Relaxed structures: Pm-3m NbRh3(110) on Ia-3 La2O3(110)

4 cells of NbRh3(110) on 1 of La2O3(110), with [1-1-2] along [1-1-1]; the film is strained by +3.8% and +3.8% in the plane and −2.1% along its normal. The learned potential PET-MAD placed the film on the substrate, for up to three pairs of terminations. DFT then relaxed up to 6 Å on each side of the interface, with the rest of the substrate held and the rest of the film rigid, and the same atoms of each slab alone.

The interface (40 La, 20 Nb, 60 O and 60 Rh atoms), relaxed in r2SCAN+rVV10:
180
Lattice="9.8162 0 0 -3.2721 9.2548 0 0 0 46.08" pbc="T T F"
La 4.711 0.272 7.147
O 0.89 4.561 7.09
O 4.1 2.507 7.159
O 7.115 6.402 7.291
La 1.665 2.4 7.378
La 4.948 6.988 7.352
O 2.652 7.501 7.37
La -1.365 4.477 7.537
O -0.659 2.122 7.628
O 2.568 0.045 7.702
La 1.816 5.771 8.867
O 5.628 8.332 9.034
O 5.627 0.937 9.12
O 4.325 5.663 9.074
La -1.796 7.83 9.157
La 4.753 3.272 9.254
O 7.13 3.611 9.349
O 2.262 3.368 9.399
O -0.551 5.779 9.351
La 8.031 1.32 9.465
O -0.788 9.168 10.949
O 2.236 6.903 11.014
La 4.723 7.082 11.046
O -0.532 2.456 11.172
La 4.898 0.006 11.252
La -1.616 4.638 11.252
O 7.094 6.813 11.302
O 7.343 0.053 11.544
La 1.826 2.185 11.462
O 4.312 2.358 11.461
La -1.45 7.966 13.003
O 7.095 3.458 13.074
O 4.314 5.945 13.089
La 8.367 1.421 13.231
O -0.551 5.642 13.163
La 1.822 6.048 13.231
O 2.231 3.675 13.299
O 0.895 0.901 13.389
O 0.895 8.362 13.374
La 4.722 3.602 13.46
O 4.167 9.246 14.935
La 7.994 4.759 15.007
O -2.488 7.166 15.024
O 4.056 2.019 15.145
La 1.636 2.314 15.235
La 4.908 6.941 15.235
O -0.784 2.609 15.325
O 2.488 6.716 15.446
O 5.649 4.636 15.535
La 1.822 9.123 15.463
La 8.367 1.025 17.01
O 2.377 3.726 17.081
O -0.895 5.52 17.096
O 1.041 0.953 17.171
La 4.722 3.207 17.239
La -1.823 7.834 17.239
O 0.551 8.241 17.307
O 5.993 1.169 17.396
O 5.503 7.937 17.381
La 1.45 5.916 17.467
O 5.76 4.558 18.942
O 8.775 2.271 19.032
La 1.45 2.446 19.014
La 4.908 0 19.242
La -1.636 4.627 19.242
O 2.721 7.071 19.153
O 3.823 2.184 19.332
O 0.784 4.697 19.543
La 5.095 6.809 19.471
O -2.231 6.984 19.453
La 5.097 3.331 21.03
O 1.05 1.31 21.078
O 0.553 8.1 21.12
O 5.991 1.003 21.191
La 8.361 1.398 21.216
La 1.825 6.058 21.267
O 5.503 8.295 21.314
O 7.45 3.737 21.354
O 4.162 5.529 21.396
La -1.836 8.234 21.468
La 4.707 0.128 23.047
O 4.039 2.476 23.009
O 0.902 4.689 23.039
La 1.644 2.347 23.202
O 7.335 6.732 23.231
La 4.866 6.899 23.278
O 2.48 7.296 23.333
O -0.703 2.01 23.407
La -1.487 4.506 23.424
O 2.36 0.033 23.549
O 6.983 3.323 24.802
O 4.061 5.373 24.78
La 1.804 5.756 25.099
La 4.746 3.268 25.222
La -1.773 7.968 25.24
O 5.586 0.727 25.349
La 8.061 1.322 25.393
O 2.11 3.222 25.415
O 5.538 8.063 25.386
O -0.816 5.698 25.466
Nb 5.225 0.428 27.236
Nb 1.922 2.832 27.282
Nb -1.22 5.175 27.307
Nb 5.228 7.517 27.265
Rh 0.401 0.622 27.401
Rh 6.949 3.016 27.413
Rh 3.73 5.275 27.397
Rh 0.425 7.533 27.379
Rh 2.875 0.618 28.383
Rh 7.699 0.572 28.433
Rh 4.428 2.837 28.4
Rh -0.398 2.955 28.423
Rh 1.212 5.177 28.428
Rh 6.174 5.334 28.422
Rh -2.079 7.511 28.42
Rh 2.882 7.584 28.407
Nb 0.391 0.599 29.919
Rh 5.304 0.618 29.882
Rh 2.042 2.916 29.903
Nb 6.911 2.912 29.884
Nb 3.678 5.196 29.868
Rh -1.222 5.25 29.893
Nb 0.388 7.554 29.906
Rh 5.316 7.577 29.879
Rh 2.846 0.597 31.163
Rh 7.76 0.62 31.169
Rh -0.426 2.916 31.172
Rh 4.496 2.928 31.163
Rh 1.225 5.241 31.168
Rh 6.125 5.241 31.17
Rh 2.848 7.541 31.165
Rh -2.051 7.56 31.173
Rh 0.397 0.607 32.523
Nb 5.305 0.607 32.523
Nb 2.033 2.921 32.523
Rh 6.941 2.921 32.523
Nb -1.239 5.234 32.523
Rh 3.669 5.234 32.523
Rh 0.397 7.548 32.523
Nb 5.305 7.548 32.523
Rh 2.851 0.607 33.858
Rh 7.759 0.607 33.858
Rh -0.421 2.921 33.858
Rh 4.487 2.921 33.858
Rh 1.215 5.234 33.858
Rh 6.123 5.234 33.858
Rh -2.057 7.548 33.858
Rh 2.851 7.548 33.858
Nb 0.396 0.607 35.211
Rh 5.304 0.605 35.169
Rh 2.032 2.918 35.169
Nb 6.94 2.921 35.211
Rh -1.24 5.232 35.169
Nb 3.668 5.234 35.211
Nb 0.396 7.548 35.211
Rh 5.304 7.546 35.169
Rh 2.846 0.601 36.503
Rh 7.763 0.61 36.504
Rh -0.426 2.914 36.503
Rh 4.491 2.923 36.504
Rh 1.219 5.237 36.504
Rh 6.118 5.228 36.503
Rh 2.846 7.542 36.503
Rh -2.053 7.551 36.504
Rh 0.397 0.603 37.82
Rh 6.941 2.917 37.82
Rh 3.669 5.23 37.82
Rh 0.397 7.544 37.82
Nb 5.306 0.609 37.905
Nb 2.034 2.923 37.905
Nb -1.238 5.236 37.905
Nb 5.306 7.55 37.905
Rh 7.718 0.544 39.06
Rh 2.89 0.655 39.057
Rh 4.446 2.858 39.06
Rh -0.382 2.969 39.057
Rh 1.174 5.172 39.06
Rh 6.162 5.282 39.057
Rh -2.098 7.486 39.06
Rh 2.89 7.596 39.057

The strained slab of Pm-3m NbRh3(110) alone (20 Nb and 60 Rh atoms), relaxed in r2SCAN+rVV10:
80
Lattice="9.8162 0 0 -3.2721 9.2548 0 0 0 25.6" pbc="T T F"
Rh 0.406 0.62 6.947
Rh 6.95 2.933 6.947
Rh 3.678 5.246 6.947
Rh 0.405 7.56 6.947
Nb 5.314 0.623 7.011
Nb 2.045 2.94 7.012
Nb -1.23 5.25 7.012
Nb 5.317 7.567 7.011
Rh 7.745 0.589 8
Rh 2.882 0.65 8
Rh 4.475 2.901 7.999
Rh -0.391 2.965 8
Rh 1.202 5.216 8
Rh 6.154 5.278 8
Rh -2.07 7.53 8
Rh 2.882 7.591 8
Rh 5.314 0.619 9.442
Rh 2.041 2.932 9.442
Nb 6.951 2.938 9.45
Rh -1.23 5.247 9.442
Nb 0.407 7.566 9.45
Rh 5.313 7.56 9.441
Nb 0.405 0.622 9.45
Nb 3.676 5.251 9.45
Rh 2.857 0.617 10.767
Rh 7.772 0.626 10.767
Rh -0.415 2.931 10.767
Rh 4.5 2.939 10.767
Rh 6.129 5.244 10.767
Rh 1.228 5.253 10.767
Rh -2.045 7.567 10.767
Rh 2.857 7.558 10.767
Rh 0.407 0.623 12.119
Nb 5.315 0.623 12.119
Nb 2.042 2.936 12.119
Rh 6.951 2.936 12.119
Nb -1.23 5.25 12.119
Rh 3.679 5.25 12.119
Rh 0.406 7.564 12.119
Nb 5.315 7.564 12.119
Rh 2.861 0.623 13.454
Rh 7.769 0.623 13.454
Rh -0.411 2.936 13.454
Rh 4.497 2.936 13.454
Rh 1.225 5.25 13.454
Rh 6.133 5.25 13.454
Rh -2.047 7.564 13.454
Rh 2.861 7.564 13.454
Nb 0.405 0.623 14.807
Rh 5.313 0.62 14.765
Rh 2.041 2.934 14.765
Nb 6.95 2.936 14.807
Rh -1.231 5.248 14.765
Nb 3.678 5.25 14.807
Nb 0.405 7.564 14.807
Rh 5.313 7.561 14.765
Rh 2.856 0.616 16.099
Rh 7.773 0.625 16.1
Rh -0.417 2.93 16.099
Rh 4.5 2.939 16.1
Rh 6.128 5.244 16.099
Rh 1.228 5.253 16.1
Rh -2.044 7.566 16.1
Rh 2.856 7.557 16.099
Rh 0.406 0.619 17.416
Rh 6.95 2.932 17.416
Rh 3.678 5.246 17.416
Rh 0.406 7.56 17.416
Nb 5.315 0.625 17.501
Nb 2.043 2.938 17.501
Nb -1.229 5.252 17.501
Nb 5.315 7.566 17.501
Rh 7.728 0.56 18.656
Rh 2.899 0.671 18.653
Rh 4.456 2.874 18.656
Rh -0.373 2.985 18.653
Rh 1.184 5.188 18.656
Rh 6.171 5.298 18.653
Rh -2.088 7.501 18.656
Rh 2.899 7.612 18.653

The interface (40 La, 20 Nb, 60 O and 60 Rh atoms), relaxed in r2SCAN+rVV10:
180
Lattice="9.8162 0 0 -3.2721 9.2548 0 0 0 46.08" pbc="T T F"
La 1.867 5.608 7.132
O 5.573 0.933 7.183
O 5.866 8.563 7.229
O 4.21 5.542 7.315
La -1.835 7.83 7.34
La 4.71 3.201 7.372
O -0.43 5.976 7.423
La 7.859 1.274 7.535
O 2.182 3.456 7.536
O 6.941 3.511 7.63
O -0.828 9.176 8.848
La 4.751 7.072 8.93
O 2.235 6.875 9.013
O -0.577 2.401 9.158
La -1.573 4.601 9.153
La 1.604 9.248 9.204
O 7.155 6.83 9.254
O 7.274 0.117 9.5
La 1.767 2.192 9.466
O 4.268 2.349 9.485
La -1.453 7.955 11.044
O 7.106 3.474 11.076
O 4.337 5.976 11.066
La 8.341 1.429 11.241
O -0.543 5.659 11.186
La 1.822 6.041 11.243
O 2.224 3.686 11.315
O 0.886 0.883 11.393
O 0.866 8.359 11.378
La 4.739 3.617 11.451
O 4.167 9.246 12.923
La 7.994 4.759 12.995
O -2.488 7.166 13.012
O 4.056 2.019 13.133
La 1.636 2.314 13.223
La 4.908 6.941 13.223
O -0.784 2.609 13.313
O 2.488 6.716 13.434
O 5.649 4.636 13.523
La 1.822 9.123 13.451
La 8.367 1.025 14.998
O 2.377 3.726 15.069
O -0.895 5.52 15.084
O 1.041 0.953 15.159
La 4.722 3.207 15.227
La -1.823 7.834 15.227
O 0.551 8.241 15.295
O 5.993 1.169 15.384
O 5.503 7.937 15.37
La 1.45 5.916 15.455
O 5.76 4.558 16.93
O 8.775 2.271 17.02
La 1.45 2.446 17.002
O 2.721 7.071 17.141
La 4.908 0 17.23
La -1.636 4.627 17.23
O 3.823 2.184 17.32
O -2.231 6.984 17.441
O 0.784 4.697 17.531
La 5.095 6.809 17.459
La 5.095 3.339 19.006
O 1.041 1.318 19.091
O 0.551 8.085 19.077
O 5.993 1.014 19.166
La 8.367 1.421 19.234
La 1.822 6.048 19.234
O 5.503 8.302 19.302
O 7.439 3.735 19.377
O 4.167 5.529 19.392
La -1.823 8.23 19.463
La 4.715 0.134 21.026
O 4.066 2.547 21.021
O 0.905 4.633 20.953
La 1.648 2.312 21.217
O 7.325 6.645 21.155
La 4.912 6.95 21.267
O 2.37 0.011 21.45
O 2.489 7.246 21.36
O 9.048 2.077 21.454
La -1.435 4.504 21.459
La 1.814 5.647 23.046
O 5.642 0.906 23.141
La 4.758 3.273 23.198
O 4.313 5.628 23.231
La -1.759 7.887 23.22
O 5.67 8.3 23.165
O 7.142 3.61 23.309
La 7.956 1.235 23.431
O 2.226 3.348 23.353
O -0.561 5.788 23.405
O 2.674 0.21 24.5
La -1.627 4.628 25.239
La 4.827 7.039 25.152
La 4.852 0.033 25.337
O -0.755 2.206 25.311
O 2.088 6.599 25.286
La 1.773 2.173 25.358
O 4.396 2.603 25.41
O -2.463 7.071 25.411
O 7.363 0.072 25.503
Nb 8.225 1.211 27.03
Nb 1.733 5.952 27.101
Nb 4.724 3.218 27.215
Nb -1.876 7.764 27.18
Rh -0.063 3.425 27.34
Rh 6.342 5.488 27.321
Rh 2.997 0.795 27.503
Rh 3.352 8.184 27.577
Rh 7.213 3.206 28.327
Rh 0.562 0.958 28.362
Rh 5.537 1.116 28.431
Rh 2.387 3.375 28.359
Rh 3.903 5.599 28.351
Rh -0.913 5.695 28.36
Rh 0.734 7.83 28.392
Rh 5.757 7.892 28.421
Rh 8.008 0.946 29.765
Nb -0.174 3.226 29.843
Rh 1.493 5.573 29.829
Nb 6.492 5.672 29.847
Rh -1.703 7.962 29.832
Nb 3.206 1.111 29.908
Rh 4.793 3.359 29.855
Nb 3.059 7.803 29.929
Rh 0.681 0.994 31.125
Rh 5.613 0.995 31.144
Rh 2.306 3.304 31.126
Rh 7.252 3.3 31.117
Rh -0.941 5.606 31.124
Rh 3.989 5.615 31.131
Rh 0.682 7.942 31.142
Rh 5.614 7.938 31.137
Rh 3.148 0.988 32.483
Nb 8.056 0.988 32.483
Rh -0.124 3.301 32.483
Nb 4.784 3.301 32.483
Nb 1.512 5.615 32.483
Rh 6.42 5.615 32.483
Nb -1.76 7.929 32.483
Rh 3.148 7.929 32.483
Rh 0.694 0.988 33.819
Rh 5.602 0.988 33.819
Rh 2.33 3.301 33.819
Rh 7.238 3.301 33.819
Rh -0.942 5.615 33.819
Rh 3.966 5.615 33.819
Rh 0.694 7.929 33.819
Rh 5.602 7.929 33.819
Rh 8.055 0.985 35.129
Rh 4.783 3.299 35.129
Rh 1.511 5.613 35.129
Rh -1.762 7.927 35.129
Nb 3.147 0.988 35.171
Nb -0.125 3.301 35.171
Nb 6.419 5.615 35.171
Nb 3.147 7.929 35.171
Rh 0.698 0.99 36.464
Rh 5.597 0.981 36.463
Rh 2.325 3.295 36.463
Rh 7.242 3.304 36.464
Rh -0.947 5.609 36.463
Rh 3.97 5.618 36.464
Rh 0.698 7.931 36.464
Rh 5.597 7.922 36.463
Rh 3.147 0.984 37.78
Rh -0.125 3.297 37.78
Rh 6.419 5.611 37.78
Rh 3.147 7.925 37.78
Nb 8.057 0.99 37.865
Nb 4.785 3.303 37.865
Nb 1.513 5.617 37.865
Nb -1.76 7.931 37.865
Rh 0.653 0.925 39.02
Rh 5.641 1.036 39.017
Rh 7.197 3.239 39.02
Rh 2.369 3.349 39.017
Rh 3.925 5.553 39.02
Rh -0.903 5.663 39.017
Rh 0.653 7.866 39.02
Rh 5.641 7.977 39.017

The interface (40 La, 20 Nb, 60 O and 60 Rh atoms), relaxed in r2SCAN+rVV10:
180
Lattice="9.8162 0 0 -3.2721 9.2548 0 0 0 46.08" pbc="T T F"
O 0.89 4.561 7.115
La 4.711 0.272 7.172
O 4.1 2.507 7.183
O 7.115 6.402 7.315
La 1.665 2.4 7.403
La 4.948 6.988 7.376
O 2.652 7.501 7.395
La -1.365 4.477 7.562
O 2.568 0.045 7.727
O -0.659 2.122 7.653
La 1.816 5.771 8.892
O 5.627 0.937 9.145
O 4.325 5.663 9.099
O 5.628 8.332 9.059
La -1.796 7.83 9.182
La 4.753 3.272 9.279
O 2.262 3.368 9.423
O 7.13 3.611 9.374
O -0.551 5.779 9.375
La 8.031 1.32 9.489
O 2.236 6.903 11.038
O -0.788 9.168 10.973
La 4.723 7.082 11.07
O -0.532 2.456 11.196
La 4.898 0.006 11.276
La -1.616 4.638 11.276
O 7.094 6.813 11.326
La 1.826 2.185 11.487
O 4.312 2.358 11.486
O 7.343 0.053 11.569
La -1.45 7.966 13.027
O 7.095 3.458 13.098
O 4.314 5.945 13.113
O -0.551 5.642 13.188
La 8.367 1.421 13.256
O 2.231 3.675 13.324
La 1.822 6.048 13.256
O 0.895 0.901 13.413
O 0.895 8.362 13.399
La 4.722 3.602 13.484
La 7.994 4.759 15.031
O -2.488 7.166 15.049
O 4.167 9.246 14.959
O 4.056 2.019 15.17
La 1.636 2.314 15.26
O -0.784 2.609 15.349
La 4.908 6.941 15.26
O 2.488 6.716 15.47
La 1.822 9.123 15.488
O 5.649 4.636 15.56
La 8.367 1.025 17.035
O 2.377 3.726 17.106
O -0.895 5.52 17.121
O 1.041 0.953 17.195
La 4.722 3.207 17.263
La -1.823 7.834 17.263
O 0.551 8.241 17.331
O 5.993 1.169 17.421
O 5.503 7.937 17.406
La 1.45 5.916 17.492
La 1.45 2.446 19.039
O 5.76 4.558 18.967
O 8.775 2.271 19.056
O 2.721 7.071 19.177
La 4.908 0 19.267
La -1.636 4.627 19.267
O 3.823 2.184 19.357
La 5.095 6.809 19.495
O -2.231 6.984 19.478
O 0.784 4.697 19.567
La 5.106 3.335 21.043
O 1.039 1.303 21.102
O 0.552 8.088 21.123
O 5.997 0.998 21.208
La 8.36 1.408 21.25
La 1.834 6.053 21.27
O 5.497 8.294 21.347
O 7.45 3.749 21.411
O 4.173 5.516 21.431
La -1.832 8.23 21.479
O 4.079 2.513 23.048
O 0.918 4.654 23.004
La 4.736 0.106 23.073
La 1.644 2.332 23.241
O 7.336 6.708 23.217
La 4.897 6.904 23.333
O 2.496 7.228 23.356
O 9.052 2.074 23.452
La -1.453 4.525 23.518
O 2.372 0.025 23.577
La 1.808 5.672 25.048
O 5.744 0.894 25.098
O 4.247 5.489 25.123
O 5.674 8.33 25.097
O 7.082 3.526 25.163
O -0.557 5.958 25.247
La -1.813 7.931 25.204
La 4.705 3.156 25.25
O 2.242 3.335 25.26
La 8.033 1.252 25.374
Rh 4.131 5.722 27.222
Rh 5.592 8.029 27.234
Rh 5.558 0.915 27.255
Rh 0.765 1.104 27.32
Rh 2.268 3.267 27.302
Rh 7.27 3.528 27.254
Rh -0.821 5.662 27.275
Rh 0.767 8.018 27.319
Nb 3.218 1.087 28.48
Nb -0.151 3.406 28.478
Nb 6.491 5.733 28.467
Nb 3.241 7.941 28.464
Rh 8.075 1.087 28.575
Rh 4.816 3.363 28.573
Rh 1.596 5.677 28.565
Rh -1.725 7.988 28.568
Rh 0.721 1.035 29.893
Rh 5.641 1.058 29.866
Rh 2.381 3.379 29.895
Rh 7.274 3.38 29.867
Rh -0.912 5.673 29.877
Rh 4.021 5.695 29.854
Rh 0.73 7.981 29.89
Rh 5.632 7.983 29.855
Rh 3.184 1.049 31.193
Nb 8.09 1.078 31.177
Rh -0.08 3.377 31.186
Nb 4.817 3.357 31.172
Nb 1.576 5.685 31.174
Rh 6.468 5.692 31.181
Nb -1.721 7.996 31.178
Rh 3.195 8.003 31.181
Rh 0.741 1.065 32.532
Rh 5.649 1.065 32.532
Rh 2.377 3.378 32.532
Rh 7.285 3.378 32.532
Rh -0.895 5.692 32.532
Rh 4.013 5.692 32.532
Rh 0.741 8.006 32.532
Rh 5.649 8.006 32.532
Nb 3.195 1.065 33.868
Rh 8.104 1.065 33.868
Nb -0.077 3.378 33.868
Rh 4.832 3.378 33.868
Rh 1.559 5.692 33.868
Nb 6.468 5.692 33.868
Rh -1.713 8.006 33.868
Nb 3.195 8.006 33.868
Rh 0.738 1.056 35.21
Rh 5.654 1.067 35.21
Rh 2.382 3.38 35.21
Rh 7.282 3.37 35.21
Rh -0.89 5.694 35.21
Rh 4.01 5.684 35.21
Rh 0.738 7.997 35.21
Rh 5.654 8.008 35.21
Rh 3.193 1.06 36.515
Nb 8.1 1.064 36.539
Rh -0.079 3.373 36.515
Nb 4.828 3.377 36.539
Nb 1.556 5.691 36.539
Rh 6.465 5.687 36.515
Nb -1.716 8.005 36.539
Rh 3.193 8.001 36.515
Rh 5.63 1.03 37.97
Rh 0.758 1.083 37.969
Rh 2.358 3.344 37.97
Rh 7.303 3.397 37.969
Rh -0.914 5.658 37.97
Rh 4.031 5.711 37.969
Rh 0.759 8.025 37.969
Rh 5.63 7.971 37.97
Nb 3.194 1.062 38.953
Rh 8.102 1.057 39.041
Nb -0.078 3.376 38.953
Rh 4.83 3.371 39.041
Rh 1.558 5.684 39.041
Nb 6.466 5.689 38.953
Rh -1.714 7.998 39.041
Nb 3.194 8.003 38.953

The strained slab of Pm-3m NbRh3(110) alone (20 Nb and 60 Rh atoms), relaxed in r2SCAN+rVV10:
80
Lattice="9.8162 0 0 -3.2721 9.2548 0 0 0 25.6" pbc="T T F"
Rh 5.603 0.997 6.939
Rh 0.77 1.103 6.938
Rh 2.33 3.308 6.938
Rh 7.316 3.418 6.938
Rh -0.942 5.624 6.939
Rh 4.045 5.734 6.938
Rh 5.603 7.939 6.939
Rh 0.771 8.046 6.938
Nb 3.186 1.054 8.082
Nb -0.087 3.365 8.082
Nb 6.457 5.681 8.082
Nb 3.185 7.992 8.082
Rh 8.096 1.052 8.193
Rh 4.824 3.365 8.193
Rh 1.552 5.679 8.193
Rh -1.72 7.992 8.193
Rh 0.734 1.053 9.499
Rh 5.641 1.051 9.499
Rh 2.369 3.365 9.499
Rh 7.278 3.367 9.499
Rh -0.902 5.678 9.499
Rh 4.006 5.68 9.498
Rh 0.734 7.994 9.499
Rh 5.642 7.992 9.499
Rh 3.188 1.052 10.807
Nb 8.094 1.053 10.8
Rh -0.084 3.366 10.807
Nb 4.822 3.365 10.8
Nb 1.55 5.68 10.799
Rh 6.46 5.68 10.807
Nb -1.722 7.993 10.8
Rh 3.188 7.994 10.807
Rh 0.734 1.053 12.146
Rh 5.642 1.053 12.146
Rh 2.37 3.366 12.146
Rh 7.278 3.366 12.146
Rh -0.902 5.68 12.146
Rh 4.006 5.68 12.146
Rh 0.734 7.994 12.146
Rh 5.642 7.994 12.146
Nb 3.188 1.053 13.482
Rh 8.096 1.053 13.482
Nb -0.084 3.366 13.482
Rh 4.824 3.366 13.482
Rh 1.552 5.68 13.482
Nb 6.46 5.68 13.482
Rh -1.721 7.994 13.482
Nb 3.188 7.994 13.482
Rh 0.73 1.044 14.824
Rh 5.646 1.054 14.824
Rh 2.374 3.368 14.824
Rh 7.275 3.358 14.824
Rh -0.898 5.682 14.824
Rh 4.003 5.671 14.824
Rh 0.73 7.985 14.824
Rh 5.646 7.996 14.824
Rh 3.186 1.048 16.129
Rh -0.087 3.361 16.129
Rh 6.458 5.675 16.129
Rh 3.186 7.989 16.129
Nb 8.092 1.052 16.153
Nb 4.82 3.365 16.153
Nb 1.548 5.679 16.153
Nb -1.724 7.993 16.153
Rh 5.623 1.018 17.584
Rh 0.751 1.071 17.583
Rh 2.35 3.332 17.584
Rh 7.295 3.385 17.583
Rh -0.922 5.646 17.584
Rh 4.023 5.699 17.583
Rh 0.751 8.012 17.583
Rh 5.623 7.959 17.584
Nb 3.187 1.05 18.567
Nb -0.085 3.364 18.567
Nb 6.459 5.677 18.567
Nb 3.187 7.991 18.567
Rh 8.094 1.045 18.655
Rh 4.822 3.359 18.655
Rh 1.55 5.672 18.655
Rh -1.722 7.986 18.655
